Relaxed structures from a DFT study of CHF3 adsorbed on fluorinated rutile TiO2(110), with 5.2 terminal F and 5.2 bridging F per nm²

They can include metastable forms and reference structures, such as a clean host or a free molecule. Learned potentials proposed many of the starting structures, and made any amorphous part.

A slab (CF15H13O72Ti36), relaxed in r2SCAN+rVV10 with the first 54 atoms held:
137
Lattice="10.9719 0 0 3.3121 10.4601 0 0 0 28" pbc="T T F"
H 0.694 0.504 5
H 3.074 2.247 5
H 5.455 3.991 5
H 7.835 5.734 5
H 10.216 7.477 5
H 12.597 9.221 5
H 6.2 1.511 5.433
O 2.484 1.582 5.391
O 4.865 3.325 5.391
H 8.581 3.255 5.433
H 10.962 4.998 5.433
O 7.245 5.068 5.391
H 2.371 6.741 5.433
O 9.626 6.812 5.391
H 4.751 8.485 5.433
O 12.007 8.555 5.391
H 7.132 10.228 5.433
O 3.415 10.299 5.391
O 6.676 0.872 6.001
O 9.057 2.615 6.001
O 11.438 4.358 6.001
O 2.846 6.102 6.001
O 5.227 7.845 6.001
O 7.608 9.588 6.001
Ti 0 0 7.27
Ti 5.486 0 7.27
O 9.032 0.152 7.27
O 4.321 1.591 7.27
Ti 2.381 1.743 7.27
Ti 7.867 1.743 7.27
O 11.413 1.895 7.27
O 6.701 3.335 7.27
Ti 4.761 3.487 7.27
Ti 10.247 3.487 7.27
O 2.821 3.639 7.27
O 9.082 5.078 7.27
Ti 1.656 5.23 7.27
Ti 7.142 5.23 7.27
O 5.202 5.382 7.27
O 11.463 6.821 7.27
Ti 4.037 6.973 7.27
Ti 9.523 6.973 7.27
O 7.583 7.125 7.27
O 2.871 8.565 7.27
Ti 6.417 8.717 7.27
Ti 11.903 8.717 7.27
O 9.963 8.869 7.27
O 5.252 10.308 7.27
O 6.676 0.872 8.538
O 9.057 2.615 8.538
O 11.438 4.358 8.538
O 2.846 6.102 8.538
O 5.227 7.845 8.538
O 7.608 9.588 8.538
O 2.405 1.736 9.28
O 4.783 3.478 9.281
O 7.166 5.223 9.28
O 9.546 6.965 9.28
O 11.927 8.709 9.28
O 3.336 10.454 9.28
O 8.619 0.723 10.532
Ti 6.678 0.852 10.5
O 4.76 0.999 10.542
O 10.999 2.466 10.531
Ti 9.057 2.598 10.498
O 7.14 2.741 10.541
O 2.409 4.21 10.531
Ti 11.44 4.339 10.498
O 9.521 4.485 10.541
O 4.789 5.953 10.531
Ti 2.847 6.086 10.499
O 11.902 6.229 10.542
O 7.17 7.696 10.532
Ti 5.23 7.826 10.499
O 3.311 7.972 10.54
O 9.551 9.44 10.53
Ti 7.609 9.572 10.501
O 5.692 9.716 10.543
Ti 1.155 0.823 10.572
Ti 3.541 2.572 10.565
Ti 5.92 4.313 10.58
Ti 8.3 6.056 10.569
Ti 10.68 7.799 10.574
Ti 13.06 9.541 10.574
O 2.397 1.736 11.823
O 4.779 3.475 11.822
O 7.158 5.218 11.82
O 9.539 6.965 11.82
O 11.92 8.707 11.821
O 3.33 10.448 11.821
O 6.691 0.857 12.522
O 9.07 2.602 12.519
O 11.453 4.345 12.519
O 2.865 6.093 12.52
O 5.242 7.831 12.52
O 7.627 9.577 12.521
Ti 7.93 1.662 13.71
Ti 10.314 3.402 13.71
Ti 1.724 5.147 13.707
Ti 4.103 6.894 13.714
Ti 6.486 8.632 13.712
Ti 8.866 10.375 13.724
O 9.032 0.166 13.775
O 4.355 1.551 13.814
O 11.404 1.907 13.762
O 6.735 3.294 13.807
O 2.824 3.658 13.76
O 9.118 5.038 13.801
O 5.201 5.397 13.775
O 11.5 6.782 13.801
O 7.58 7.135 13.77
O 2.91 8.527 13.806
O 9.965 8.883 13.775
O 5.292 10.272 13.809
Ti 2.44 1.671 13.879
Ti 4.817 3.419 13.908
Ti 7.199 5.16 13.904
Ti 9.582 6.9 13.9
Ti 11.961 8.647 13.905
Ti 3.368 10.392 13.908
F 6.703 0.853 15.019
F 9.078 2.598 15.018
F 11.461 4.338 15.016
F 2.865 6.082 15.018
F 5.248 7.828 15.018
F 7.637 9.548 15.01
F 2.332 1.824 15.636
F 10.964 0.035 15.658
F 4.734 3.528 15.658
F 7.133 5.255 15.655
F 9.511 7 15.651
F 11.895 8.741 15.656
F 4.713 0.854 17.12
F 6.265 10.073 17.414
C 3.655 0.637 17.92
H 3.038 1.532 17.985
F 4.113 0.276 19.122

A slab (CF15H13O72Ti36), relaxed in r2SCAN+rVV10 with the first 54 atoms held:
137
Lattice="10.9719 0 0 3.3121 10.4601 0 0 0 28" pbc="T T F"
H 0.694 0.504 5
H 3.074 2.247 5
H 5.455 3.991 5
H 7.835 5.734 5
H 10.216 7.477 5
H 12.597 9.221 5
H 6.2 1.511 5.433
O 2.484 1.582 5.391
O 4.865 3.325 5.391
H 8.581 3.255 5.433
H 10.962 4.998 5.433
O 7.245 5.068 5.391
H 2.371 6.741 5.433
O 9.626 6.812 5.391
H 4.751 8.485 5.433
O 12.007 8.555 5.391
H 7.132 10.228 5.433
O 3.415 10.299 5.391
O 6.676 0.872 6.001
O 9.057 2.615 6.001
O 11.438 4.358 6.001
O 2.846 6.102 6.001
O 5.227 7.845 6.001
O 7.608 9.588 6.001
Ti 0 0 7.27
Ti 5.486 0 7.27
O 9.032 0.152 7.27
O 4.321 1.591 7.27
Ti 2.381 1.743 7.27
Ti 7.867 1.743 7.27
O 11.413 1.895 7.27
O 6.701 3.335 7.27
Ti 4.761 3.487 7.27
Ti 10.247 3.487 7.27
O 2.821 3.639 7.27
O 9.082 5.078 7.27
Ti 1.656 5.23 7.27
Ti 7.142 5.23 7.27
O 5.202 5.382 7.27
O 11.463 6.821 7.27
Ti 4.037 6.973 7.27
Ti 9.523 6.973 7.27
O 7.583 7.125 7.27
O 2.871 8.565 7.27
Ti 6.417 8.717 7.27
Ti 11.903 8.717 7.27
O 9.963 8.869 7.27
O 5.252 10.308 7.27
O 6.676 0.872 8.538
O 9.057 2.615 8.538
O 11.438 4.358 8.538
O 2.846 6.102 8.538
O 5.227 7.845 8.538
O 7.608 9.588 8.538
O 2.405 1.736 9.279
O 4.784 3.478 9.28
O 7.166 5.222 9.28
O 9.547 6.967 9.28
O 11.927 8.709 9.28
O 3.333 10.452 9.281
O 8.619 0.724 10.531
Ti 6.678 0.853 10.498
O 4.76 0.998 10.542
O 11 2.466 10.531
Ti 9.057 2.599 10.499
O 7.14 2.742 10.542
O 2.408 4.21 10.531
Ti 11.44 4.339 10.499
O 9.522 4.485 10.54
O 4.789 5.953 10.531
Ti 2.846 6.086 10.501
O 11.902 6.229 10.543
O 7.17 7.696 10.531
Ti 5.229 7.826 10.5
O 3.31 7.972 10.542
O 9.55 9.44 10.532
Ti 7.608 9.571 10.498
O 5.691 9.715 10.54
Ti 1.159 0.826 10.581
Ti 3.539 2.57 10.569
Ti 5.919 4.313 10.574
Ti 8.3 6.055 10.574
Ti 10.678 7.798 10.573
Ti 13.065 9.546 10.564
O 2.396 1.732 11.82
O 4.777 3.478 11.82
O 7.159 5.22 11.821
O 9.541 6.961 11.822
O 11.919 8.709 11.823
O 3.33 10.448 11.822
O 6.692 0.858 12.519
O 9.075 2.606 12.52
O 11.454 4.344 12.521
O 2.863 6.088 12.52
O 5.244 7.831 12.521
O 7.619 9.575 12.52
Ti 7.935 1.66 13.708
Ti 10.313 3.407 13.713
Ti 1.725 5.144 13.716
Ti 4.105 6.887 13.718
Ti 6.481 8.635 13.713
Ti 8.864 10.375 13.709
O 9.035 0.172 13.759
O 4.357 1.551 13.801
O 11.41 1.909 13.776
O 6.739 3.295 13.801
O 2.818 3.648 13.77
O 9.12 5.04 13.807
O 5.204 5.396 13.771
O 11.503 6.785 13.812
O 7.582 7.139 13.777
O 2.904 8.523 13.813
O 9.954 8.879 13.76
O 5.286 10.267 13.807
Ti 2.438 1.673 13.904
Ti 4.821 3.413 13.899
Ti 7.2 5.16 13.904
Ti 9.578 6.905 13.908
Ti 11.963 8.643 13.878
Ti 3.367 10.392 13.909
F 6.699 0.85 15.016
F 9.075 2.596 15.018
F 11.458 4.34 15.019
F 2.882 6.061 15.008
F 5.248 7.826 15.02
F 7.629 9.572 15.018
F 4.75 3.514 15.65
F 11.848 8.804 15.634
F 10.948 0.033 15.659
F 2.372 1.768 15.655
F 7.132 5.254 15.655
F 9.512 7.012 15.659
F 3.061 7.715 17.223
F 12.279 6.428 17.26
C 12.922 7.409 17.914
H 12.282 8.284 18.016
F 2.321 6.938 19.108

A slab (CF15H13O72Ti36), relaxed in r2SCAN+rVV10 with the first 54 atoms held:
137
Lattice="10.9719 0 0 3.3121 10.4601 0 0 0 28" pbc="T T F"
H 0.694 0.504 5
H 3.074 2.247 5
H 5.455 3.991 5
H 7.835 5.734 5
H 10.216 7.477 5
H 12.597 9.221 5
H 6.2 1.511 5.433
O 2.484 1.582 5.391
O 4.865 3.325 5.391
H 8.581 3.255 5.433
H 10.962 4.998 5.433
O 7.245 5.068 5.391
H 2.371 6.741 5.433
O 9.626 6.812 5.391
H 4.751 8.485 5.433
O 12.007 8.555 5.391
H 7.132 10.228 5.433
O 3.415 10.299 5.391
O 6.676 0.872 6.001
O 9.057 2.615 6.001
O 11.438 4.358 6.001
O 2.846 6.102 6.001
O 5.227 7.845 6.001
O 7.608 9.588 6.001
Ti 0 0 7.27
Ti 5.486 0 7.27
O 9.032 0.152 7.27
O 4.321 1.591 7.27
Ti 2.381 1.743 7.27
Ti 7.867 1.743 7.27
O 11.413 1.895 7.27
O 6.701 3.335 7.27
Ti 4.761 3.487 7.27
Ti 10.247 3.487 7.27
O 2.821 3.639 7.27
O 9.082 5.078 7.27
Ti 1.656 5.23 7.27
Ti 7.142 5.23 7.27
O 5.202 5.382 7.27
O 11.463 6.821 7.27
Ti 4.037 6.973 7.27
Ti 9.523 6.973 7.27
O 7.583 7.125 7.27
O 2.871 8.565 7.27
Ti 6.417 8.717 7.27
Ti 11.903 8.717 7.27
O 9.963 8.869 7.27
O 5.252 10.308 7.27
O 6.676 0.872 8.538
O 9.057 2.615 8.538
O 11.438 4.358 8.538
O 2.846 6.102 8.538
O 5.227 7.845 8.538
O 7.608 9.588 8.538
O 2.406 1.733 9.28
O 4.787 3.477 9.28
O 7.168 5.22 9.28
O 9.549 6.963 9.279
O 11.928 8.706 9.28
O 3.338 10.45 9.28
O 8.62 0.722 10.528
Ti 6.678 0.852 10.5
O 4.761 0.997 10.545
O 11.001 2.465 10.527
Ti 9.06 2.594 10.498
O 7.142 2.74 10.547
O 2.41 4.208 10.528
Ti 11.44 4.339 10.498
O 9.523 4.484 10.546
O 4.79 5.952 10.527
Ti 2.85 6.081 10.498
O 11.904 6.227 10.546
O 7.171 7.695 10.528
Ti 5.229 7.827 10.499
O 3.312 7.971 10.545
O 9.552 9.438 10.527
Ti 7.612 9.567 10.501
O 5.693 9.714 10.547
Ti 1.16 0.824 10.569
Ti 3.54 2.568 10.574
Ti 5.92 4.311 10.574
Ti 8.299 6.053 10.572
Ti 10.685 7.8 10.566
Ti 13.063 9.542 10.579
O 2.396 1.735 11.82
O 4.777 3.479 11.821
O 7.157 5.224 11.82
O 9.539 6.966 11.821
O 11.918 8.709 11.822
O 3.325 10.452 11.82
O 6.698 0.845 12.523
O 9.082 2.589 12.52
O 11.462 4.333 12.52
O 2.874 6.078 12.52
O 5.25 7.82 12.52
O 7.637 9.565 12.521
Ti 7.933 1.658 13.709
Ti 10.316 3.399 13.712
Ti 1.726 5.144 13.708
Ti 4.106 6.889 13.715
Ti 6.488 8.631 13.711
Ti 8.868 10.373 13.727
O 9.031 0.157 13.787
O 4.362 1.548 13.796
O 11.414 1.903 13.78
O 6.743 3.291 13.794
O 2.824 3.647 13.78
O 9.122 5.03 13.785
O 5.207 5.392 13.785
O 11.507 6.777 13.782
O 7.59 7.136 13.787
O 2.913 8.52 13.795
O 9.965 8.876 13.796
O 5.29 10.263 13.79
Ti 2.443 1.667 13.901
Ti 4.822 3.413 13.904
Ti 7.201 5.157 13.905
Ti 9.587 6.893 13.883
Ti 11.964 8.643 13.907
Ti 3.373 10.386 13.903
F 6.699 0.864 15.019
F 9.079 2.597 15.018
F 11.458 4.342 15.017
F 2.866 6.082 15.019
F 5.249 7.827 15.019
F 7.609 9.583 15.01
F 9.557 6.943 15.648
F 10.973 0.01 15.655
F 2.379 1.755 15.652
F 4.763 3.5 15.655
F 7.155 5.237 15.658
F 11.918 8.699 15.662
F 9.403 9.547 17.138
F 7.713 8.23 17.507
H 9.599 7.739 17.978
C 8.924 8.593 17.955
F 8.777 9.126 19.171

A slab (CF15H13O72Ti36), relaxed in r2SCAN+rVV10 with the first 54 atoms held:
137
Lattice="10.9719 0 0 3.3121 10.4601 0 0 0 28" pbc="T T F"
H 0.694 0.504 5
H 3.074 2.247 5
H 5.455 3.991 5
H 7.835 5.734 5
H 10.216 7.477 5
H 12.597 9.221 5
H 6.2 1.511 5.433
O 2.484 1.582 5.391
O 4.865 3.325 5.391
H 8.581 3.255 5.433
H 10.962 4.998 5.433
O 7.245 5.068 5.391
H 2.371 6.741 5.433
O 9.626 6.812 5.391
H 4.751 8.485 5.433
O 12.007 8.555 5.391
H 7.132 10.228 5.433
O 3.415 10.299 5.391
O 6.676 0.872 6.001
O 9.057 2.615 6.001
O 11.438 4.358 6.001
O 2.846 6.102 6.001
O 5.227 7.845 6.001
O 7.608 9.588 6.001
Ti 0 0 7.27
Ti 5.486 0 7.27
O 9.032 0.152 7.27
O 4.321 1.591 7.27
Ti 2.381 1.743 7.27
Ti 7.867 1.743 7.27
O 11.413 1.895 7.27
O 6.701 3.335 7.27
Ti 4.761 3.487 7.27
Ti 10.247 3.487 7.27
O 2.821 3.639 7.27
O 9.082 5.078 7.27
Ti 1.656 5.23 7.27
Ti 7.142 5.23 7.27
O 5.202 5.382 7.27
O 11.463 6.821 7.27
Ti 4.037 6.973 7.27
Ti 9.523 6.973 7.27
O 7.583 7.125 7.27
O 2.871 8.565 7.27
Ti 6.417 8.717 7.27
Ti 11.903 8.717 7.27
O 9.963 8.869 7.27
O 5.252 10.308 7.27
O 6.676 0.872 8.538
O 9.057 2.615 8.538
O 11.438 4.358 8.538
O 2.846 6.102 8.538
O 5.227 7.845 8.538
O 7.608 9.588 8.538
O 2.402 1.735 9.281
O 4.785 3.479 9.28
O 7.165 5.222 9.28
O 9.547 6.966 9.28
O 11.927 8.71 9.28
O 3.336 10.453 9.28
O 8.619 0.723 10.531
Ti 6.676 0.855 10.498
O 4.759 0.998 10.541
O 11 2.467 10.532
Ti 9.059 2.596 10.499
O 7.141 2.742 10.542
O 2.409 4.21 10.531
Ti 11.438 4.342 10.499
O 9.521 4.485 10.542
O 4.789 5.953 10.532
Ti 2.849 6.083 10.498
O 11.902 6.229 10.54
O 7.17 7.697 10.53
Ti 5.228 7.829 10.502
O 3.311 7.973 10.543
O 9.551 9.44 10.532
Ti 7.609 9.569 10.5
O 5.691 9.715 10.542
Ti 1.161 0.829 10.564
Ti 3.54 2.57 10.581
Ti 5.92 4.313 10.569
Ti 8.3 6.056 10.574
Ti 10.68 7.799 10.574
Ti 13.059 9.541 10.573
O 2.398 1.732 11.822
O 4.777 3.475 11.82
O 7.158 5.222 11.82
O 9.539 6.964 11.821
O 11.922 8.705 11.821
O 3.328 10.453 11.823
O 6.69 0.859 12.519
O 9.073 2.601 12.519
O 11.456 4.349 12.52
O 2.862 6.088 12.52
O 5.247 7.833 12.521
O 7.623 9.573 12.522
Ti 7.933 1.659 13.711
Ti 10.315 3.404 13.707
Ti 1.723 5.15 13.714
Ti 4.106 6.888 13.711
Ti 6.486 8.632 13.725
Ti 8.862 10.378 13.71
O 9.024 0.164 13.763
O 4.355 1.55 13.807
O 11.415 1.915 13.76
O 6.738 3.295 13.801
O 2.82 3.653 13.775
O 9.119 5.039 13.801
O 5.199 5.392 13.77
O 11.501 6.784 13.806
O 7.584 7.14 13.775
O 2.912 8.529 13.808
O 9.964 8.883 13.775
O 5.287 10.268 13.815
Ti 2.437 1.676 13.907
Ti 4.819 3.417 13.904
Ti 7.201 5.157 13.9
Ti 9.581 6.903 13.905
Ti 11.959 8.649 13.908
Ti 3.371 10.388 13.879
F 6.697 0.855 15.018
F 9.08 2.594 15.017
F 11.456 4.339 15.018
F 2.868 6.085 15.018
F 5.255 7.805 15.011
F 7.636 9.57 15.019
F 10.925 0.08 15.636
F 2.353 1.786 15.658
F 4.752 3.512 15.655
F 7.13 5.256 15.651
F 9.514 6.997 15.655
F 11.896 8.751 15.658
F 5.668 9.581 17.11
F 3.905 8.35 17.433
C 4.614 9.379 17.92
H 4.001 10.277 17.977
F 5.079 9.033 19.124
